Crystal record: K3RbBeP2 (R3m)

K3RbBeP2 was built from Rb4BeP2 (R-3m; itself a constructed crystal) by replacing 75% of the Rb by K in an ordered pattern.

Our DFT code relaxed the cell in r2SCAN, with our DFT code's soft PAW datasets, plane waves to 500 eV, Gaussian smearing of 0.02 eV. That geometry also served for the hybrid HSE06 (Quantum ESPRESSO). A copy was also relaxed with PBEsol (our DFT code).

Computing times, on virtual CPUs of a shared AMD EPYC server
Method | k-points | One run
r2SCAN (our DFT code) | 5×5×5 | 38 s on 1 CPU
PBEsol (our DFT code) | 5×5×5 | 25 s on 1 CPU
r2SCAN+D3(BJ)-ATM (our DFT code) | 5×5×5 | 24 s on 1 CPU
HSE06 (Quantum ESPRESSO) | 3×3×3 | not given
One run is the wall time to compute the 7-atom cell from scratch, at fixed geometry with those k-points, plus any analysis of its bands, orbitals and charges, which differs between methods.

The formation energy's elemental references include orthorhombic P.

data_K3RbBeP2
_symmetry_space_group_name_H-M 'R3m'
_symmetry_Int_Tables_number 160
_cell_length_a 5.663
_cell_length_b 5.663
_cell_length_c 25.087
_cell_angle_alpha 90
_cell_angle_beta 90
_cell_angle_gamma 120
loop_
_atom_site_label
_atom_site_fract_x
_atom_site_fract_y
_atom_site_fract_z
Be1 0 0 0.0018
P1 0 0 0.9225
P2 0 0 0.0809
K1 0 0 0.7919
K2 0 0 0.2088
K3 0 0 0.6211
Rb1 0 0 0.373

Property | Method and value
Band gap (eV) | r2SCAN gives 1.51, HSE06 gives 1.75, PBEsol gives 1.14
Formation energy (eV/atom) | r2SCAN gives −0.505, PBEsol gives −0.354
Volume per atom (Å³) | r2SCAN gives 33.18, PBEsol gives 32.18
Mean static permittivity | r2SCAN gives 7.9
Bulk modulus (GPa) | PBEsol gives 18
Harmonic-mean electron mass (m_e) | r2SCAN gives 0.327, PBEsol gives 0.299

In r2SCAN the gap is indirect; the valence edge is mainly P p; the conduction edge is mainly K s, P s and Rb s.

At 0 K, r2SCAN finds no imaginary vibration at the zone centre. Its r2SCAN energy of mixing from Rb4BeP2 and K4BeP2 in the R-3m structure is +6 meV/atom.